Relaxed structures from a DFT study of an O vacancy holding one H in amorphous In-Ga-Zn oxide (In:Ga:Zn = 1:1:2)

They can include metastable forms and reference structures, such as a clean host or a free molecule. Learned potentials proposed many of the starting structures, and made any amorphous part.

A periodic cell (Ga18HIn18O89Zn36, charge +1), relaxed in HSE06:
162
Lattice="12.7258 0 0 0 12.7258 0 0 0 12.7258" pbc="T T T"
In 3.481 2.197 0.134
In 6.555 6.003 0.101
Zn 10.808 7.319 0.159
Ga 0.687 8.868 0.215
O 12.597 1.09 0.313
O 9.912 2.485 0.343
O 4.329 4.068 0.261
O 10.018 12.237 0.5
Zn 0.769 5.592 0.596
O 7.668 7.747 0.582
O 12.363 10.344 0.697
O 2.323 8.54 0.855
Ga 8.325 3.157 1.018
O 12.596 7.387 0.998
O 7.05 1.816 1.13
In 1.133 12.231 1.067
O 12.26 4.292 1.303
Zn 10.871 1.047 1.436
O 2.349 1.189 1.535
Zn 3.643 9.779 1.471
Zn 8.448 11.542 1.457
O 2.558 5.596 1.565
O 9.492 9.762 1.683
O 5.663 9.75 1.84
Zn 0.479 2.526 1.882
O 5.584 5.94 1.994
Ga 8.784 8.079 2.039
Ga 4.186 4.705 2.112
O 10.29 6.965 2.174
Zn 10.705 4.979 2.338
Zn 2.409 7.308 2.406
O 2.521 11.078 2.428
O 8.938 4.063 2.516
In 11.177 10.662 2.487
O 5.054 12.632 2.625
O 4.467 2.885 2.679
Zn 5.968 1.574 2.783
O 0.078 11.961 2.835
O 11.609 1.925 2.95
Zn 12.069 7.57 2.909
In 5.717 7.81 2.905
Zn 3.219 0.105 3.168
O 3.734 8.386 3.245
Ga 5.862 11.105 3.154
O 7.639 11.579 3.207
O 1.514 3.071 3.422
O 7.715 7.903 3.486
O 10.306 12.248 3.521
O 0.997 6.952 3.905
O 11.99 9.289 3.917
Ga 3.25 3.01 4.044
O 3.441 4.918 4.009
In 1.204 10.596 3.997
Ga 8.055 3.735 4.071
Zn 11.955 0.459 4.217
O 7.194 2.093 4.153
O 11.582 4.835 4.162
In 1.06 4.879 4.199
Zn 10.987 2.952 4.463
Ga 8.91 11.668 4.491
O 5.406 10.346 4.727
O 7.068 4.986 4.897
O 5.534 7.402 5.061
In 3.99 8.872 5.302
O 9.249 3.054 5.366
Zn 4.369 5.879 5.389
In 7.604 6.934 5.354
O 1.897 9.355 5.446
O 9.437 10.202 5.474
O 0.252 11.91 5.458
H 0.987 12.533 5.586
Ga 3.198 0.481 5.737
O 3.381 2.378 5.73
Zn 10.872 5.611 5.747
Ga 1.312 7.58 5.723
Ga 7.97 1.694 5.82
O 9.687 7.104 5.825
In 10.948 8.825 5.808
O 11.901 1.861 5.851
O 8.705 0.015 6.011
O 1.284 4.566 6.212
O 2.957 7.125 6.421
O 12.351 7.355 6.417
O 4.851 0.042 6.501
Zn 5.753 11.123 6.458
Zn 6.482 4.086 6.606
Zn 10.577 1.108 6.958
O 6.697 2.207 7.011
Zn 0.034 3.255 6.971
O 4.807 4.915 6.976
O 4.457 9.701 7.216
O 2.099 0.034 7.25
In 3.011 3.79 7.296
O 11.079 4.518 7.384
O 7.44 7.437 7.397
In 9.123 10.931 7.426
Zn 0.321 11.858 7.479
O 8.006 4.846 7.647
O 7.091 10.42 7.699
Ga 5.437 1.128 7.842
Zn 6.098 8.719 7.84
O 11.132 12.177 7.8
Zn 9.265 7.549 7.858
O 10.333 9.249 7.912
O 9.267 1.997 8.011
Ga 9.454 3.832 8.121
Zn 11.984 6.191 8.136
O 1.307 2.871 8.408
Zn 3.468 6.695 8.351
In 2.924 10.265 8.395
O 4.091 2.172 8.49
O 0.912 10.373 8.544
In 6.704 5.877 8.95
O 5.266 7.37 8.997
O 6.333 0.179 9.118
In 2.364 1.105 9.132
O 0.8 6.096 9.095
Zn 8.062 1.04 9.193
O 3.211 4.915 9.157
O 10.486 6.928 9.243
O 8.881 11.869 9.326
O 2.955 8.467 9.621
Zn 6.964 11.126 9.599
Ga 10.689 12.229 9.59
O 3.379 11.869 9.7
Zn 11.008 8.861 9.883
Zn 4.366 3.522 9.999
O 9.373 4.09 9.962
O 6.11 4.209 10.017
O 0.631 0.308 10.06
In 1.364 4.294 10.083
Zn 1.398 7.392 10.347
Ga 9.612 5.826 10.504
O 11.353 10.801 10.506
In 0.74 10.919 10.539
O 10.772 0.993 10.594
O 7.927 6.617 10.562
Zn 7.67 3.506 10.83
In 4.732 8.475 10.753
O 6.697 9.548 10.776
O 2.803 2.568 10.899
O 12.562 3.271 11.098
O 0.38 8.85 11.115
O 7.721 1.534 11.152
Ga 12.477 1.464 11.2
Zn 8.146 8.368 11.443
Ga 3.743 11.789 11.495
O 1.671 5.813 11.618
O 10.057 8.711 11.677
Zn 9.409 0.925 11.926
O 10.574 5.667 12.014
O 4.905 6.884 12.001
O 4.702 0.561 12.146
O 4.383 10.162 12.076
O 1.997 11.508 12.085
Zn 11.203 3.871 12.335
Ga 6.54 0.749 12.409
Zn 3.421 5.73 12.37
Zn 10.622 10.502 12.357
O 7.723 4.394 12.571
Zn 6.23 10.21 12.709
O 7.24 11.812 12.693

A periodic cell (Ga18HIn18O89Zn36, charge +1), relaxed in r2SCAN:
162
Lattice="12.7258 0 0 0 12.7258 0 0 0 12.7258" pbc="T T T"
Zn 6.204 10.186 0.017
In 6.604 6.104 0.059
In 3.445 2.209 0.181
O 4.198 4.164 0.203
Zn 10.799 7.385 0.155
Ga 0.701 8.904 0.22
O 12.53 1.067 0.395
O 9.881 2.543 0.396
Zn 0.755 5.623 0.526
O 9.956 12.3 0.507
O 7.627 7.894 0.586
O 12.385 10.404 0.768
O 2.329 8.515 0.891
Ga 8.251 3.173 1.03
O 12.591 7.405 0.955
O 7.018 1.789 1.129
In 1.075 12.148 1.13
O 2.288 1.122 1.54
Zn 10.764 1.056 1.516
O 12.3 4.387 1.487
Zn 8.405 11.582 1.482
Zn 3.585 9.779 1.587
O 9.497 9.836 1.697
O 2.282 5.462 1.837
Zn 0.502 2.326 1.902
O 5.541 5.98 1.935
O 5.582 9.755 1.869
Ga 4.125 4.74 2.036
Ga 8.782 8.158 2.038
O 10.25 6.992 2.133
Zn 10.569 5.023 2.343
O 4.343 2.798 2.456
O 8.809 4.117 2.533
Zn 2.363 7.298 2.465
O 2.419 11.025 2.532
In 11.183 10.695 2.574
Zn 5.883 1.536 2.73
O 4.969 12.589 2.662
Zn 12.061 7.512 2.874
In 5.699 7.83 2.915
O 11.542 1.996 2.957
O 0.077 12.072 3.036
Zn 3.131 0.086 3.219
Ga 5.82 11.088 3.22
O 7.595 11.59 3.237
O 3.682 8.334 3.35
O 1.486 2.915 3.482
O 7.712 7.927 3.474
O 10.248 12.311 3.522
In 0.87 4.821 3.587
O 12.081 9.201 3.755
O 3.682 4.831 3.939
Ga 3.263 2.993 3.977
O 0.954 6.879 3.971
Ga 7.936 3.77 4.095
O 7.002 2.159 4.155
O 11.459 4.861 4.154
In 1.085 10.568 4.159
Zn 11.906 0.536 4.281
Zn 10.867 2.999 4.46
Ga 8.895 11.62 4.519
O 5.393 10.278 4.775
O 7.015 5.045 4.988
Zn 4.965 5.534 5.119
O 5.621 7.355 5.076
O 9.138 3.02 5.347
In 7.718 7.042 5.395
In 4.026 8.665 5.437
O 9.423 10.174 5.51
H 3.173 10.94 5.465
Ga 3.018 0.561 5.719
O 3.391 2.429 5.701
Zn 10.946 5.807 5.735
O 2.534 10.233 5.672
O 12.42 10.881 5.695
Ga 7.864 1.652 5.753
O 11.87 1.853 5.801
Ga 1.243 6.634 5.92
O 9.758 7.29 5.85
In 11.258 9.1 5.9
O 8.685 0.035 6.002
O 1.274 4.753 5.953
O 12.312 7.235 6.487
Zn 5.734 11.094 6.49
O 2.792 7.318 6.581
O 4.644 12.663 6.565
Zn 0.016 3.363 6.847
Zn 6.5 4.005 6.833
O 4.834 4.941 6.944
Zn 10.533 1.155 6.957
O 6.646 2.103 7.036
O 1.866 0.209 7.165
In 3.046 3.852 7.251
O 11.084 4.525 7.345
O 4.574 9.62 7.329
Zn 0.273 11.809 7.26
O 7.525 7.466 7.486
In 9.191 10.992 7.456
O 8.031 4.846 7.669
O 7.145 10.492 7.714
Ga 5.338 1.042 7.85
Zn 9.376 7.694 7.837
O 11.109 12.262 7.835
Zn 6.223 8.771 7.964
O 10.443 9.336 8.018
O 9.261 2.027 8.056
Ga 9.489 3.848 8.151
Zn 11.863 6.191 8.245
O 1.286 3.007 8.285
In 2.875 10.195 8.281
Zn 3.516 6.742 8.365
O 4.038 2.179 8.46
O 0.88 10.416 8.52
In 6.77 5.927 8.991
O 5.298 7.377 9.024
In 2.269 1.14 9.064
O 0.773 6.086 9.06
O 6.269 0.185 9.169
Zn 8.003 1.07 9.17
O 3.234 4.953 9.166
O 10.437 6.97 9.333
O 8.88 11.94 9.381
O 2.925 8.444 9.603
Zn 6.987 11.164 9.628
Ga 10.7 12.334 9.63
O 3.242 11.858 9.662
O 6.116 4.173 9.925
Zn 11.077 8.97 9.937
Zn 4.364 3.494 9.985
O 9.378 4.12 9.997
O 0.615 0.414 10.122
In 1.358 4.301 10.074
Zn 1.344 7.438 10.284
In 0.788 11.007 10.493
O 10.765 1.113 10.632
Ga 9.597 5.843 10.582
O 11.382 10.924 10.581
O 7.891 6.619 10.714
In 4.715 8.548 10.721
O 6.717 9.57 10.749
Zn 7.656 3.505 10.815
O 2.783 2.618 10.887
O 0.358 8.895 11.113
O 7.697 1.548 11.151
Ga 12.461 1.516 11.296
O 12.606 3.335 11.253
Zn 8.176 8.462 11.436
Ga 3.71 11.815 11.453
O 1.675 5.874 11.594
O 10.075 8.787 11.702
Zn 9.387 0.984 11.935
O 4.912 6.932 11.958
O 4.386 10.201 12.039
O 4.664 0.593 12.125
Zn 3.484 5.717 12.051
O 10.56 5.677 12.101
O 1.99 11.503 12.121
Ga 6.509 0.737 12.382
Zn 10.623 10.59 12.402
Zn 11.206 3.899 12.468
O 7.643 4.385 12.561
O 7.197 11.8 12.707

A periodic cell (Ga18HIn18O89Zn36, charge +1), relaxed in HSE06:
162
Lattice="12.7258 0 0 0 12.7258 0 0 0 12.7258" pbc="T T T"
Zn 6.168 10.202 0.014
O 7.177 11.803 0.007
In 6.617 6.124 0.077
Zn 10.794 7.397 0.145
In 3.444 2.2 0.152
O 4.212 4.13 0.224
Ga 0.724 8.922 0.214
O 12.558 1.026 0.402
O 9.877 2.565 0.408
Zn 0.75 5.68 0.498
O 9.954 12.319 0.501
O 7.644 7.896 0.585
O 12.395 10.413 0.769
O 12.582 7.448 0.936
O 2.326 8.51 0.922
Ga 8.236 3.179 1.031
O 7.005 1.799 1.129
In 1.106 12.099 1.12
O 2.317 1.088 1.517
Zn 10.791 1.078 1.489
O 12.24 4.54 1.517
Zn 8.415 11.595 1.484
Zn 3.575 9.726 1.7
O 9.511 9.857 1.706
O 2.29 5.443 1.803
O 5.528 5.998 1.92
O 5.574 9.739 1.88
Zn 0.6 2.123 1.997
Ga 4.136 4.724 2.043
Ga 8.773 8.195 2.044
O 10.239 7.043 2.13
Zn 10.485 5.089 2.364
O 4.316 2.801 2.5
O 8.767 4.119 2.539
Zn 2.368 7.255 2.481
O 2.405 11.017 2.549
In 11.199 10.705 2.569
Zn 5.856 1.55 2.73
O 4.988 12.576 2.675
Zn 12.062 7.55 2.849
In 5.701 7.816 2.934
O 11.573 1.991 2.952
O 0.087 12.086 3.027
Zn 3.156 0.067 3.232
Ga 5.837 11.078 3.223
O 7.61 11.569 3.246
In 0.728 4.801 3.414
O 3.687 8.306 3.358
O 1.487 2.957 3.491
O 7.707 7.929 3.474
O 10.259 12.294 3.53
O 12.097 9.223 3.75
O 3.715 4.872 3.931
O 0.923 6.814 3.933
Ga 3.246 3.065 4.014
Ga 7.915 3.766 4.11
O 6.974 2.165 4.163
O 11.397 4.849 4.157
In 1.075 10.597 4.175
Zn 11.889 0.527 4.29
Zn 10.856 2.983 4.459
Ga 8.905 11.611 4.523
O 5.383 10.274 4.771
O 7.029 5.061 4.997
Zn 4.981 5.546 5.145
O 5.629 7.372 5.084
O 9.118 2.989 5.332
In 7.725 7.045 5.392
In 4.017 8.661 5.438
H 3.176 10.933 5.437
O 9.445 10.181 5.52
O 2.54 10.228 5.638
Ga 3.008 0.569 5.732
Ga 7.839 1.639 5.742
O 3.367 2.438 5.709
Zn 10.943 5.805 5.744
O 12.423 10.865 5.709
O 11.849 1.848 5.805
O 9.762 7.299 5.835
Ga 1.247 6.58 5.869
In 11.267 9.096 5.9
O 8.673 0.032 5.994
O 1.28 4.724 6.002
O 12.328 7.224 6.46
O 2.789 7.29 6.534
Zn 5.713 11.092 6.484
O 4.633 12.665 6.577
Zn 0.012 3.356 6.856
Zn 6.482 3.991 6.875
O 4.811 4.913 6.942
Zn 10.51 1.154 6.963
O 6.64 2.086 7.04
O 1.844 0.237 7.164
In 3.008 3.851 7.252
O 11.069 4.526 7.35
O 4.561 9.613 7.324
Zn 0.277 11.8 7.27
O 7.538 7.464 7.471
In 9.193 10.99 7.453
O 8.02 4.841 7.681
O 7.148 10.493 7.695
Zn 9.386 7.697 7.819
O 11.109 12.268 7.838
Ga 5.329 1.035 7.861
Zn 6.231 8.765 7.932
O 10.444 9.345 8.007
O 9.259 2.034 8.075
Ga 9.481 3.851 8.16
Zn 11.874 6.193 8.229
O 1.268 2.998 8.317
Zn 3.539 6.727 8.328
In 2.898 10.185 8.32
O 4.024 2.168 8.461
O 0.914 10.424 8.53
In 6.795 5.938 9.004
O 5.318 7.368 9.001
In 2.256 1.146 9.053
O 3.209 4.95 9.14
O 0.731 6.072 9.123
O 6.266 0.178 9.17
Zn 7.995 1.063 9.174
O 10.441 6.977 9.317
O 8.888 11.938 9.368
O 2.956 8.422 9.588
Zn 6.993 11.154 9.61
O 3.249 11.868 9.648
Ga 10.701 12.339 9.627
Zn 4.359 3.51 9.946
O 6.119 4.18 9.899
Zn 11.066 8.98 9.929
O 9.367 4.134 9.997
O 0.64 0.418 10.147
In 1.356 4.3 10.088
Zn 1.371 7.437 10.29
In 0.787 11.016 10.49
O 10.787 1.103 10.644
Ga 9.612 5.853 10.568
O 11.392 10.932 10.57
O 7.91 6.623 10.707
In 4.744 8.52 10.702
O 6.729 9.562 10.734
Zn 7.643 3.526 10.826
O 2.787 2.632 10.891
O 0.398 8.915 11.114
O 7.69 1.556 11.16
Ga 12.478 1.514 11.314
O 12.626 3.33 11.301
Zn 8.182 8.465 11.433
Ga 3.716 11.808 11.432
O 1.713 5.873 11.593
O 10.08 8.809 11.695
Zn 9.393 1.018 11.93
O 4.94 6.906 11.928
O 4.403 10.191 11.957
O 4.663 0.586 12.121
Zn 3.507 5.697 12.091
O 10.559 5.691 12.09
O 2.003 11.485 12.106
Ga 6.507 0.738 12.389
Zn 10.637 10.611 12.394
Zn 11.22 3.925 12.496
O 7.624 4.396 12.574

A periodic cell (Ga18HIn18O89Zn36, charge +1), relaxed in r2SCAN:
162
Lattice="12.7258 0 0 0 12.7258 0 0 0 12.7258" pbc="T T T"
Zn 10.803 7.31 0.137
In 3.522 2.229 0.193
Ga 0.717 8.916 0.189
O 12.552 1.107 0.423
O 9.906 2.513 0.368
O 10.002 12.286 0.457
Zn 0.729 5.615 0.565
O 7.724 7.774 0.648
O 12.442 10.448 0.7
O 12.596 7.427 0.935
O 2.328 8.585 0.919
Ga 8.285 3.151 1.047
O 7.114 1.714 1.098
In 1.108 12.179 1.097
O 12.183 4.409 1.347
Zn 8.458 11.512 1.395
O 2.449 0.993 1.464
O 2.601 5.587 1.489
Zn 10.728 1.033 1.57
Zn 0.278 2.56 1.749
Zn 3.646 9.694 1.748
O 9.569 9.78 1.67
O 5.663 5.877 1.829
O 5.638 9.699 1.801
Ga 4.256 4.695 1.952
O 10.273 6.897 2.134
Ga 8.847 8.12 2.089
O 4.453 2.772 2.214
Zn 10.542 4.916 2.404
Zn 2.385 7.255 2.417
In 11.252 10.651 2.515
O 5.188 12.56 2.639
Zn 6.039 1.542 2.71
O 8.9 3.838 2.653
O 2.567 11.017 2.705
O 1.632 3.157 2.937
Zn 12.067 7.424 2.869
In 5.822 7.673 2.868
Zn 3.353 0.079 2.954
O 11.561 2.007 2.989
O 0.166 11.991 3.007
O 3.825 8.192 3.219
Ga 5.935 10.994 3.161
O 7.689 11.525 3.161
O 10.302 12.314 3.383
O 7.744 8.04 3.52
Ga 3.268 2.877 3.74
O 12.099 9.147 3.718
O 3.775 4.667 3.857
O 1.058 6.826 3.908
In 0.972 4.747 3.987
O 11.577 4.889 4.142
Zn 11.943 0.441 4.232
In 1.153 10.441 4.169
Ga 8.038 3.635 4.344
O 6.915 2.137 4.363
Ga 8.964 11.69 4.442
Zn 10.929 3.014 4.52
O 7.106 5.154 4.495
O 3.352 1.272 4.649
O 5.392 10.148 4.666
Zn 5.222 5.186 5.114
O 5.605 7.16 5.094
In 7.75 6.935 5.349
In 4.103 8.562 5.303
H 6.091 12.452 5.347
O 9.455 10.254 5.446
O 2.08 9.122 5.513
O 9.338 3.252 5.568
O 12.473 10.964 5.625
O 1.48 3.812 5.747
Zn 10.973 5.878 5.668
O 9.784 7.384 5.725
Ga 7.006 0.956 5.784
O 11.76 1.647 5.75
Ga 1.331 7.431 5.779
In 11.247 9.177 5.825
O 8.675 0.093 5.927
Ga 3.172 0.835 6.414
O 12.351 7.368 6.396
Zn 5.725 10.989 6.351
O 4.631 4.148 6.59
O 2.759 6.632 6.63
Zn 0.475 2.443 6.734
Zn 10.177 1.24 6.793
O 4.149 12.046 7.021
O 1.468 0.668 7.092
O 4.547 9.364 7.216
Zn 0.138 11.906 7.24
In 2.735 4.464 7.278
O 7.471 4.555 7.293
O 10.734 4.868 7.306
In 9.145 11.034 7.388
O 6.431 1.399 7.488
O 7.641 7.375 7.463
Ga 9.175 3.874 7.636
Zn 5.95 3.319 7.67
Zn 9.496 7.721 7.715
O 7.08 10.479 7.712
O 11.012 12.361 7.757
Zn 6.287 8.677 7.87
O 10.447 9.425 7.937
O 3.823 1.771 7.968
O 9.171 2.094 8.15
Zn 11.839 6.077 8.247
In 3.059 10.377 8.22
O 1.264 3.185 8.401
Zn 3.533 6.961 8.444
Ga 4.964 0.352 8.465
O 1.072 10.666 8.451
In 6.93 5.825 8.891
O 0.747 6.158 9.046
O 5.403 7.298 8.997
Zn 7.817 1.043 9.086
In 2.155 1.405 9.233
O 3.264 5.122 9.258
O 10.466 7.109 9.317
O 8.832 11.967 9.31
Ga 10.647 12.407 9.548
O 8.92 4.47 9.554
O 2.989 8.565 9.557
O 3.43 12.149 9.597
O 6.034 3.971 9.67
O 6.157 12.645 9.728
Zn 7.138 11.005 9.752
Zn 11.009 9.006 9.882
O 0.583 0.451 10.152
In 1.317 4.43 10.162
Zn 1.361 7.516 10.241
Ga 9.555 5.924 10.442
Zn 4.315 3.97 10.503
In 0.76 11.039 10.46
O 11.355 10.953 10.469
O 10.746 1.123 10.63
Zn 7.655 3.498 10.721
O 7.823 6.645 10.734
In 4.824 8.534 10.673
O 6.807 9.465 10.835
O 2.794 2.672 10.877
O 7.718 1.582 11.093
O 0.417 8.97 11.08
Ga 12.405 1.538 11.329
O 12.588 3.355 11.26
Ga 3.764 11.893 11.425
O 1.622 5.992 11.614
Zn 8.255 8.423 11.551
O 10.143 8.794 11.715
Zn 9.366 0.972 11.922
O 10.52 5.674 11.937
O 4.435 10.255 11.855
O 4.93 7 12.001
O 2.025 11.573 12.039
O 4.702 0.629 12.156
Ga 6.55 0.717 12.291
Zn 10.671 10.611 12.335
Zn 11.124 3.925 12.409
Zn 3.378 6.014 12.387
O 7.665 4.308 12.506
O 4.314 4.182 12.601
O 7.26 11.783 12.623
In 6.663 6.074 12.677
Zn 6.175 10.227 12.707

A periodic cell (Ga18HIn18O89Zn36, charge +1), relaxed in HSE06:
162
Lattice="12.7258 0 0 0 12.7258 0 0 0 12.7258" pbc="T T T"
Zn 10.808 7.316 0.121
In 3.53 2.213 0.187
Ga 0.729 8.933 0.207
O 12.562 1.12 0.416
O 9.899 2.53 0.353
O 9.999 12.292 0.441
Zn 0.743 5.631 0.572
O 7.74 7.762 0.636
O 12.445 10.462 0.708
O 12.597 7.439 0.927
Ga 8.284 3.16 1.045
O 2.316 8.6 0.97
O 7.116 1.725 1.098
In 1.105 12.199 1.101
O 12.175 4.423 1.326
Zn 8.472 11.508 1.395
O 2.457 0.991 1.463
Zn 10.733 1.044 1.535
O 2.614 5.588 1.493
O 9.579 9.777 1.675
Zn 0.257 2.59 1.751
O 5.654 5.885 1.822
Zn 3.637 9.693 1.807
O 5.633 9.699 1.81
Ga 4.26 4.685 1.949
O 10.275 6.907 2.125
Ga 8.848 8.122 2.081
O 4.443 2.764 2.209
Zn 10.537 4.929 2.398
Zn 2.393 7.243 2.439
In 11.258 10.649 2.512
O 8.889 3.852 2.648
Zn 6.039 1.545 2.71
O 5.193 12.56 2.663
O 2.568 11.022 2.756
Zn 12.07 7.436 2.856
In 5.818 7.663 2.872
Zn 3.357 0.081 2.965
O 11.538 2.012 2.973
O 1.615 3.17 2.952
O 0.168 11.984 3.005
O 3.84 8.179 3.229
Ga 5.946 10.995 3.162
O 7.698 11.512 3.163
O 10.307 12.293 3.381
O 7.736 8.021 3.502
Ga 3.258 2.876 3.725
O 12.096 9.153 3.711
O 3.793 4.649 3.851
O 1.049 6.8 3.91
In 0.946 4.736 4.015
O 11.565 4.883 4.142
Zn 11.936 0.46 4.198
In 1.142 10.432 4.174
Ga 8.036 3.642 4.342
O 6.921 2.143 4.362
Ga 8.969 11.684 4.44
Zn 10.915 3.01 4.522
O 7.106 5.157 4.523
O 3.337 1.287 4.657
O 5.403 10.155 4.668
Zn 5.212 5.193 5.123
O 5.6 7.174 5.094
In 7.741 6.943 5.337
In 4.114 8.59 5.292
H 6.095 12.466 5.335
O 9.469 10.258 5.449
O 2.088 9.09 5.47
O 9.328 3.254 5.564
O 11.761 1.646 5.739
Zn 10.952 5.867 5.675
O 9.772 7.381 5.711
O 12.498 10.911 5.652
Ga 7.016 0.967 5.781
O 1.464 3.828 5.768
Ga 1.328 7.423 5.774
In 11.243 9.169 5.822
O 8.674 0.085 5.92
Ga 3.172 0.831 6.417
O 12.344 7.371 6.384
Zn 5.728 10.998 6.353
O 4.625 4.177 6.619
Zn 0.483 2.431 6.734
O 2.724 6.612 6.652
Zn 10.182 1.231 6.789
O 4.155 12.053 7.025
O 1.472 0.666 7.09
O 4.532 9.373 7.212
Zn 0.153 11.889 7.247
In 2.728 4.466 7.284
O 7.484 4.555 7.335
O 10.728 4.869 7.316
O 7.625 7.365 7.442
In 9.145 11.032 7.378
O 6.429 1.411 7.476
Zn 5.954 3.33 7.674
Ga 9.181 3.87 7.67
Zn 9.477 7.717 7.695
O 7.089 10.467 7.7
Zn 6.275 8.669 7.846
O 11.019 12.352 7.752
O 10.425 9.422 7.925
O 3.818 1.762 7.97
O 9.178 2.085 8.146
Zn 11.83 6.098 8.246
In 3.083 10.382 8.257
O 1.276 3.181 8.409
Zn 3.529 6.958 8.446
Ga 4.97 0.359 8.455
O 1.106 10.675 8.474
In 6.914 5.833 8.892
O 5.403 7.301 8.992
Zn 7.821 1.032 9.082
O 0.72 6.163 9.081
In 2.162 1.412 9.236
O 3.245 5.117 9.261
O 10.44 7.111 9.303
O 8.844 11.953 9.296
Ga 10.652 12.396 9.537
O 8.947 4.438 9.582
O 3.009 8.562 9.563
O 3.444 12.146 9.601
O 6.028 3.99 9.678
Zn 7.137 10.997 9.731
O 6.167 12.64 9.701
Zn 10.967 9.018 9.861
O 0.609 0.45 10.161
In 1.31 4.437 10.155
Zn 1.371 7.518 10.263
Ga 9.549 5.92 10.43
Zn 4.303 3.963 10.499
O 11.373 10.95 10.456
In 0.769 11.041 10.471
O 10.765 1.101 10.624
Zn 7.64 3.507 10.733
O 7.821 6.634 10.714
In 4.835 8.52 10.673
O 6.803 9.464 10.831
O 2.802 2.653 10.882
O 7.708 1.58 11.094
O 0.461 8.99 11.106
O 12.592 3.349 11.239
Ga 12.417 1.537 11.319
Ga 3.761 11.892 11.427
Zn 8.248 8.414 11.541
O 1.637 5.978 11.616
O 10.137 8.805 11.7
O 4.432 10.249 11.821
Zn 9.373 0.993 11.903
O 10.51 5.685 11.924
O 4.942 6.977 11.978
O 2.024 11.585 12.05
O 4.709 0.621 12.155
Ga 6.556 0.717 12.304
Zn 10.69 10.616 12.325
Zn 11.131 3.938 12.382
Zn 3.39 5.995 12.394
O 7.645 4.315 12.518
O 4.302 4.16 12.612
O 7.245 11.784 12.649
In 6.667 6.082 12.684
Zn 6.146 10.241 12.706
